Relaxed surfaces of BaSc29Y2S32 (P4/mmm)

Miller indices refer to the conventional cell with roughly a = 7.5 Å, c = 21.1 Å. A slab's termination, or an adsorbate's site, needn't be the most stable one. Unless it was free, the lattice is the bulk crystal's, which may come from another functional.

A (001) slab with S28Sc28 beyond the crystal's formula (BaS60Sc57Y2), relaxed in r2SCAN:
120
Lattice="7.4652 0 0 0 7.4652 0 0 0 52.5852" pbc="T T F"
S 0 0 7.797
S 3.733 0 7.805
S 0 3.733 7.805
S 3.733 3.733 7.809
Sc 1.863 1.863 8.144
Sc 5.602 1.863 8.144
Sc 1.863 5.602 8.144
Sc 5.602 5.602 8.144
Sc 0 0 10.481
Sc 3.733 0 10.495
Sc 0 3.733 10.495
Sc 3.733 3.733 10.498
S 1.866 1.866 10.599
S 5.599 1.866 10.599
S 1.866 5.599 10.599
S 5.599 5.599 10.599
S 0 0 13.143
S 3.733 0 13.149
Sc 1.87 1.87 13.147
Sc 5.595 1.87 13.147
S 0 3.733 13.149
S 3.733 3.733 13.15
Sc 1.87 5.595 13.147
Sc 5.595 5.595 13.147
S 1.868 1.868 15.741
S 5.597 1.868 15.741
S 1.868 5.597 15.741
S 5.597 5.597 15.741
Sc 0 0 15.774
Sc 3.733 0 15.773
Sc 0 3.733 15.773
Sc 3.733 3.733 15.769
S 0 0 18.321
Sc 1.849 1.849 18.335
Sc 5.617 1.849 18.335
Sc 1.849 5.617 18.335
Sc 5.617 5.617 18.335
S 3.733 0 18.364
S 0 3.733 18.364
S 3.733 3.733 18.374
Sc 0 0 20.856
Sc 3.733 0 20.965
S 1.87 1.87 20.953
S 5.595 1.87 20.953
Sc 0 3.733 20.965
Sc 3.733 3.733 21
S 1.87 5.595 20.953
S 5.595 5.595 20.953
S 0 0 23.386
S 3.733 0 23.554
Sc 1.904 1.904 23.568
Sc 5.561 1.904 23.568
S 0 3.733 23.554
S 3.733 3.733 23.615
Sc 1.904 5.561 23.568
Sc 5.561 5.561 23.568
Ba 0 0 26.293
Y 3.733 0 26.293
S 1.994 1.994 26.293
S 5.471 1.994 26.293
Y 0 3.733 26.293
Sc 3.733 3.733 26.293
S 1.994 5.471 26.293
S 5.471 5.471 26.293
S 3.733 0 29.031
Sc 1.904 1.904 29.017
Sc 5.561 1.904 29.017
S 0 3.733 29.031
S 3.733 3.733 28.97
Sc 1.904 5.561 29.017
Sc 5.561 5.561 29.017
S 0 0 29.2
Sc 3.733 0 31.62
S 1.87 1.87 31.632
S 5.595 1.87 31.632
Sc 0 3.733 31.62
Sc 3.733 3.733 31.585
S 1.87 5.595 31.632
S 5.595 5.595 31.632
Sc 0 0 31.729
S 3.733 0 34.221
Sc 1.849 1.849 34.25
Sc 5.617 1.849 34.25
S 0 3.733 34.221
S 3.733 3.733 34.211
Sc 1.849 5.617 34.25
Sc 5.617 5.617 34.25
S 0 0 34.264
Sc 0 0 36.812
Sc 3.733 0 36.813
S 1.868 1.868 36.844
S 5.597 1.868 36.844
Sc 0 3.733 36.813
Sc 3.733 3.733 36.817
S 1.868 5.597 36.844
S 5.597 5.597 36.844
S 0 0 39.442
S 3.733 0 39.436
Sc 1.87 1.87 39.439
Sc 5.595 1.87 39.439
S 0 3.733 39.436
S 3.733 3.733 39.435
Sc 1.87 5.595 39.439
Sc 5.595 5.595 39.439
S 1.866 1.866 41.987
S 5.599 1.866 41.987
S 1.866 5.599 41.987
S 5.599 5.599 41.987
Sc 0 0 42.104
Sc 3.733 0 42.09
Sc 0 3.733 42.09
Sc 3.733 3.733 42.087
Sc 1.863 1.863 44.442
Sc 5.602 1.863 44.442
Sc 1.863 5.602 44.442
Sc 5.602 5.602 44.442
S 0 0 44.788
S 3.733 0 44.781
S 0 3.733 44.781
S 3.733 3.733 44.777

A (001) slab with S20Sc20 beyond the crystal's formula (BaS52Sc49Y2), relaxed in r2SCAN:
104
Lattice="7.4652 0 0 0 7.4652 0 0 0 47.3537" pbc="T T F"
S 1.866 1.866 7.793
S 5.6 1.866 7.793
S 1.866 5.6 7.793
S 5.6 5.6 7.793
Sc 0 0 8.131
Sc 3.733 0 8.135
Sc 0 3.733 8.135
Sc 3.733 3.733 8.134
Sc 1.871 1.871 10.481
Sc 5.594 1.871 10.481
Sc 1.871 5.594 10.481
Sc 5.594 5.594 10.481
S 0 0 10.587
S 3.733 0 10.589
S 0 3.733 10.589
S 3.733 3.733 10.589
Sc 0 0 13.139
Sc 3.733 0 13.132
S 1.869 1.869 13.14
S 5.596 1.869 13.14
Sc 0 3.733 13.132
Sc 3.733 3.733 13.124
S 1.869 5.596 13.14
S 5.596 5.596 13.14
S 0 0 15.692
S 3.733 0 15.732
S 0 3.733 15.732
S 3.733 3.733 15.741
Sc 1.844 1.844 15.77
Sc 5.621 1.844 15.77
Sc 1.844 5.621 15.77
Sc 5.621 5.621 15.77
Sc 0 0 18.23
Sc 3.733 0 18.328
Sc 0 3.733 18.328
S 1.871 1.871 18.362
S 5.595 1.871 18.362
Sc 3.733 3.733 18.355
S 1.871 5.595 18.362
S 5.595 5.595 18.362
S 0 0 20.771
S 3.733 0 20.934
S 0 3.733 20.934
Sc 1.902 1.902 20.97
Sc 5.563 1.902 20.97
S 3.733 3.733 20.99
Sc 1.902 5.563 20.97
Sc 5.563 5.563 20.97
Ba 0 0 23.677
Y 3.733 0 23.677
S 1.993 1.993 23.677
S 5.472 1.993 23.677
Y 0 3.733 23.677
Sc 3.733 3.733 23.677
S 1.993 5.472 23.677
S 5.472 5.472 23.677
S 3.733 0 26.419
Sc 1.902 1.902 26.384
Sc 5.563 1.902 26.384
S 0 3.733 26.419
S 3.733 3.733 26.363
Sc 1.902 5.563 26.384
Sc 5.563 5.563 26.384
S 0 0 26.583
Sc 3.733 0 29.026
S 1.871 1.871 28.992
S 5.595 1.871 28.992
Sc 0 3.733 29.026
Sc 3.733 3.733 28.998
S 1.871 5.595 28.992
S 5.595 5.595 28.992
Sc 0 0 29.124
S 3.733 0 31.622
Sc 1.844 1.844 31.583
Sc 5.621 1.844 31.583
S 0 3.733 31.622
S 3.733 3.733 31.613
Sc 1.844 5.621 31.583
Sc 5.621 5.621 31.583
S 0 0 31.662
Sc 0 0 34.214
Sc 3.733 0 34.221
S 1.869 1.869 34.214
S 5.596 1.869 34.214
Sc 0 3.733 34.221
Sc 3.733 3.733 34.23
S 1.869 5.596 34.214
S 5.596 5.596 34.214
S 0 0 36.767
S 3.733 0 36.764
S 0 3.733 36.764
S 3.733 3.733 36.765
Sc 1.871 1.871 36.872
Sc 5.594 1.871 36.872
Sc 1.871 5.594 36.872
Sc 5.594 5.594 36.872
Sc 0 0 39.223
Sc 3.733 0 39.219
Sc 0 3.733 39.219
Sc 3.733 3.733 39.219
S 1.866 1.866 39.561
S 5.6 1.866 39.561
S 1.866 5.6 39.561
S 5.6 5.6 39.561

A (001) slab with Ba2S56Sc54 beyond the crystal's formula (Ba4S120Sc112Y4), relaxed in r2SCAN:
240
Lattice="7.4652 0 0 0 14.9304 0 0 0 57.9388" pbc="T T F"
Ba 1.869 1.87 9.679
S 3.852 3.907 10.507
S 7.349 3.904 10.505
S 0.019 7.525 10.493
S 3.717 7.524 10.502
S 0.019 11.143 10.502
S 3.716 11.143 10.505
S 3.85 14.762 10.504
S 7.349 14.762 10.497
Sc 5.602 1.864 10.827
Sc 1.864 5.689 10.851
Sc 5.603 5.775 10.87
Sc 1.865 9.33 10.86
Sc 5.603 9.331 10.873
Sc 5.602 12.897 10.871
Sc 1.865 12.985 10.851
S 1.868 1.868 13.126
Sc 3.76 3.756 13.184
Sc 7.442 3.758 13.182
Sc 3.756 7.459 13.205
Sc 7.445 7.459 13.191
Sc 3.757 11.212 13.207
Sc 7.444 11.21 13.205
Sc 3.759 14.91 13.181
Sc 7.44 14.908 13.17
S 5.601 1.868 13.251
S 1.868 5.604 13.291
S 5.601 5.615 13.316
S 1.868 9.335 13.317
S 5.6 9.334 13.328
S 1.867 13.064 13.292
S 5.6 13.053 13.317
S 0.004 0.009 15.813
S 3.732 0.008 15.818
Sc 1.872 1.875 15.82
Sc 5.596 1.872 15.776
S 0.003 3.728 15.817
S 3.732 3.729 15.818
Sc 1.872 5.584 15.831
Sc 5.597 5.602 15.84
S 0.004 7.466 15.845
Sc 1.871 13.073 15.831
Sc 5.596 13.056 15.839
S 3.732 7.466 15.852
Sc 1.872 9.338 15.876
Sc 5.597 9.338 15.864
S 0.004 11.202 15.853
S 3.731 11.201 15.854
Sc 0.032 0.019 18.438
Sc 3.701 0.02 18.437
S 1.869 1.869 18.405
S 5.598 1.869 18.408
Sc 0.034 3.715 18.434
Sc 3.703 3.715 18.432
S 1.869 5.601 18.426
S 5.598 5.591 18.436
S 1.869 9.335 18.442
S 5.598 9.336 18.441
S 1.869 13.062 18.425
S 5.597 13.071 18.435
Sc 0.015 7.481 18.466
Sc 3.719 7.482 18.468
Sc 0.017 11.186 18.471
Sc 3.717 11.186 18.468
S 0 0.002 20.991
S 3.734 0.001 21.034
Sc 1.853 1.855 20.978
Sc 5.615 1.852 21.032
S 0 3.732 21.032
S 3.735 3.733 21.041
Sc 1.853 5.615 21.022
Sc 5.614 5.614 21.037
S 0.001 7.465 21.009
Sc 1.852 9.32 21.012
Sc 5.615 9.32 21.024
Sc 1.851 13.078 21.02
Sc 5.614 13.077 21.036
S 3.733 7.466 21.052
S 0 11.2 21.054
S 3.733 11.2 21.065
Sc 7.454 7.453 23.539
Sc 7.451 14.927 23.532
S 1.871 1.871 23.618
S 5.596 1.871 23.632
Sc 7.452 3.739 23.64
S 1.871 5.592 23.636
S 5.596 5.594 23.635
Sc 3.744 7.454 23.646
S 1.87 9.335 23.639
S 5.597 9.335 23.643
Sc 7.454 11.208 23.646
S 1.87 13.065 23.637
S 5.596 13.064 23.638
Sc 3.746 14.927 23.64
Sc 3.747 3.738 23.664
Sc 3.744 11.208 23.683
S 0.004 0 26.062
S 0.003 7.469 26.066
S 3.733 0.003 26.231
Sc 1.904 1.905 26.243
Sc 5.564 1.905 26.232
S 0.003 3.732 26.229
Sc 1.904 5.56 26.245
Sc 5.565 5.562 26.235
S 3.734 7.466 26.234
S 0.002 11.199 26.235
Sc 5.557 13.024 26.244
S 3.733 3.732 26.293
Sc 1.91 9.375 26.26
Sc 5.557 9.375 26.259
S 3.733 11.199 26.286
Sc 1.91 13.024 26.252
Sc 3.732 11.198 28.931
Ba 0 0 28.969
Y 3.733 0 28.969
S 1.994 1.994 28.967
S 5.471 1.994 28.962
Y 0 3.733 28.969
Sc 3.733 3.733 29.008
S 1.994 5.471 28.963
S 5.471 5.471 28.961
Ba 0 7.465 28.969
Y 3.733 7.465 28.969
S 1.994 9.46 28.978
S 5.471 9.46 28.975
Y 0 11.198 28.97
S 1.994 12.937 28.976
S 5.471 12.936 28.972
S 3.732 11.199 31.646
Sc 1.908 1.907 31.695
Sc 5.555 1.907 31.687
S 3.733 3.732 31.653
S 7.463 3.731 31.704
Sc 1.908 5.555 31.68
Sc 5.555 5.555 31.679
S 3.731 7.465 31.705
Sc 1.9 9.369 31.704
Sc 5.561 9.37 31.694
S 7.462 11.198 31.71
Sc 1.901 13.026 31.707
Sc 5.562 13.026 31.696
S 3.732 14.928 31.708
S 7.461 0 31.877
S 7.463 7.462 31.873
Sc 3.719 0.003 34.299
S 1.869 1.867 34.301
S 5.596 1.865 34.302
Sc 0.011 3.722 34.292
Sc 3.721 3.722 34.256
S 1.869 5.596 34.296
S 5.595 5.595 34.3
Sc 3.721 7.477 34.292
S 1.869 9.336 34.304
S 5.594 9.338 34.303
Sc 0.013 11.192 34.299
Sc 3.718 11.192 34.275
S 1.869 13.06 34.307
S 5.595 13.059 34.32
Sc 0.015 0.003 34.407
Sc 0.011 7.477 34.399
S 3.731 -0.001 36.905
Sc 1.851 1.853 36.903
Sc 5.615 1.853 36.919
S 0 3.73 36.884
S 3.732 3.73 36.874
Sc 1.85 5.611 36.915
Sc 5.613 5.61 36.927
S 3.732 7.465 36.887
S 7.464 7.465 36.93
Sc 1.851 9.316 36.902
Sc 5.613 9.316 36.916
S 0 11.198 36.906
S 3.731 11.198 36.898
Sc 1.851 13.079 36.907
S 0 14.929 36.948
Sc 5.612 13.076 36.961
S 1.868 1.859 39.503
S 5.596 1.868 39.514
Sc 3.748 3.745 39.471
Sc 7.448 3.744 39.468
S 1.867 5.595 39.498
S 5.597 5.596 39.497
Sc 3.747 7.448 39.471
Sc 7.45 7.449 39.473
S 1.867 9.339 39.503
S 5.596 9.33 39.513
Sc 3.763 11.216 39.506
Sc 7.432 11.216 39.505
S 1.867 13.061 39.531
S 5.597 13.062 39.534
Sc 3.764 14.91 39.502
Sc 7.434 14.911 39.5
Sc 1.87 1.874 42.099
Sc 5.594 1.857 42.108
S 3.734 3.729 42.085
S 7.461 3.729 42.086
Sc 1.868 5.592 42.074
Sc 5.593 5.592 42.063
S 3.734 7.465 42.087
S 7.461 7.465 42.093
Sc 1.868 9.329 42.099
Sc 5.593 9.346 42.108
S 3.733 11.202 42.121
S 7.462 11.202 42.122
Sc 5.593 13.056 42.119
S 3.734 14.922 42.121
S 7.462 14.922 42.126
Sc 1.869 13.058 42.163
S 1.865 1.877 44.622
S 5.598 1.866 44.647
S 1.865 5.596 44.61
S 5.597 5.595 44.622
S 1.865 9.315 44.623
S 5.597 9.327 44.647
Sc 0.022 3.72 44.734
Sc 3.708 3.719 44.732
Sc 0.021 7.471 44.747
Sc 3.709 7.472 44.734
S 1.864 13.063 44.688
Sc 0.025 0.023 44.769
Sc 3.706 0.021 44.757
Sc 0.023 11.173 44.756
Sc 3.705 11.174 44.755
S 5.598 13.062 44.812
Sc 5.6 1.946 47.088
Sc 1.864 2.033 47.067
Sc 1.862 5.6 47.065
Sc 5.6 5.6 47.079
Sc 1.862 9.156 47.069
Sc 5.601 9.241 47.088
Sc 1.863 13.066 47.111
S 0.116 0.168 47.442
S 3.615 0.169 47.434
S 3.749 3.788 47.434
S 7.446 3.787 47.437
S 3.749 7.406 47.437
S 7.446 7.406 47.446
S 0.116 11.026 47.434
S 3.613 11.024 47.432
Ba 5.596 13.06 48.259
